Relaxed structures: Fm-3m Pt(111) on P4/nmm CuMnAs(100)

7 cells of Pt(111) on 2 of CuMnAs(100), with [12-3] along [011]; the film is strained by +2.6% and −1.7% in the plane and −0.4% along its normal. The learned potential PET-MAD placed the film on the substrate, for up to three pairs of terminations. DFT then relaxed up to 6 Å on each side of the interface, with the rest of the substrate held and the rest of the film rigid, and the same atoms of each slab alone.

The interface (As14Cu14Mn14Pt42), relaxed in r2SCAN+rVV10:
84
Lattice="3.7767 6.2691 0 -3.7767 6.2691 0 0 0 38.4" pbc="T T F"
Mn 0 2.13 6.811
As 0 4.614 6.811
Cu -1.888 6.269 6.811
Cu 1.888 6.269 6.811
Mn 0 8.399 6.811
As 0 10.883 6.811
Cu 0 0 8.699
Mn -1.888 4.139 8.699
Mn 1.888 4.139 8.699
Cu 0 6.269 8.699
As -1.888 7.924 8.699
As 1.888 7.924 8.699
Mn 0 2.13 10.587
As 0 4.614 10.587
Cu -1.888 6.269 10.587
Cu 1.888 6.269 10.587
Mn 0 8.399 10.587
As 0 10.883 10.587
Cu 0 0 12.476
Mn -1.888 4.139 12.476
Mn 1.888 4.139 12.476
Cu 0 6.269 12.476
As -1.888 7.924 12.476
As 1.888 7.924 12.476
Cu 1.886 6.255 14.341
Mn 0.017 2.134 14.363
As 0.003 4.622 14.393
Cu -1.877 6.271 14.364
Mn -0.021 8.389 14.368
As 0.009 10.877 14.365
Cu 0.013 0.039 16.164
As 1.879 7.936 16.187
Mn 1.894 4.14 16.277
Mn -1.874 4.151 16.302
Cu -0.005 6.248 16.28
As -1.881 7.918 16.28
Cu 1.961 6.319 18.028
As 0.006 10.914 18.032
Mn -0.102 2.059 18.108
Cu -1.819 6.218 18.109
Mn 0.071 8.332 18.138
As 0.1 4.587 18.227
Pt -3.584 6.348 20.041
Pt 1.839 8.109 20.098
Pt 0.828 2.718 20.347
Pt -1.398 4.526 20.271
Pt 1.264 5.418 20.322
Pt -0.853 7.228 20.296
Pt -0.298 9.904 20.269
Pt 2.44 6.609 22.498
Pt 0.287 8.401 22.542
Pt 0.816 11.103 22.536
Pt -0.838 3.023 22.552
Pt 1.907 3.919 22.601
Pt -0.272 5.711 22.608
Pt -2.45 7.487 22.558
Pt -0.242 1.525 24.799
Pt 0.311 4.202 24.831
Pt 3.012 5.112 24.814
Pt -1.858 6.003 24.816
Pt 0.861 6.897 24.809
Pt -1.304 8.679 24.82
Pt 1.383 9.587 24.813
Pt 0.874 2.706 27.049
Pt -1.284 4.497 27.049
Pt 1.414 5.392 27.049
Pt -3.442 6.288 27.049
Pt -0.744 7.184 27.049
Pt 1.953 8.079 27.049
Pt -0.205 9.87 27.049
Pt -0.732 2.995 29.285
Pt 1.966 3.891 29.285
Pt -0.192 5.682 29.285
Pt 2.505 6.578 29.285
Pt -2.35 7.473 29.285
Pt 0.347 8.369 29.285
Pt 0.887 11.056 29.285
Pt -0.183 1.497 31.561
Pt 0.356 4.184 31.561
Pt 3.054 5.079 31.561
Pt -1.802 5.975 31.561
Pt 0.896 6.871 31.561
Pt -1.262 8.662 31.561
Pt 1.435 9.557 31.561

The strained slab of Fm-3m Pt(111) alone (Pt42), relaxed in r2SCAN+rVV10:
42
Lattice="3.7767 6.2691 0 -3.7767 6.2691 0 0 0 25.6" pbc="T T F"
Pt 0.8 2.76 7.173
Pt -1.36 4.551 7.172
Pt 1.336 5.447 7.172
Pt -3.519 6.343 7.174
Pt -0.822 7.238 7.172
Pt 1.878 8.133 7.172
Pt -0.28 9.925 7.172
Pt -0.794 3.034 9.448
Pt 1.903 3.931 9.446
Pt -0.256 5.722 9.447
Pt 2.442 6.617 9.448
Pt -2.414 7.512 9.448
Pt 0.284 8.408 9.447
Pt 0.824 11.095 9.448
Pt -0.228 1.52 11.683
Pt 0.312 4.207 11.681
Pt 3.009 5.103 11.682
Pt -1.847 5.998 11.682
Pt 0.851 6.894 11.682
Pt -1.307 8.685 11.682
Pt 1.391 9.581 11.682
Pt 0.878 2.696 13.917
Pt -1.28 4.488 13.917
Pt 1.417 5.383 13.917
Pt -3.439 6.279 13.917
Pt -0.741 7.174 13.917
Pt 1.957 8.07 13.917
Pt -0.201 9.861 13.917
Pt -0.728 2.986 16.152
Pt 1.97 3.882 16.152
Pt -0.189 5.673 16.152
Pt 2.509 6.569 16.152
Pt -2.347 7.464 16.152
Pt 0.351 8.36 16.152
Pt 0.89 11.046 16.152
Pt -0.18 1.488 18.428
Pt 0.36 4.175 18.428
Pt -1.798 5.966 18.428
Pt 0.899 6.861 18.428
Pt -1.259 8.652 18.428
Pt 1.439 9.548 18.428
Pt -0.719 11.339 18.428
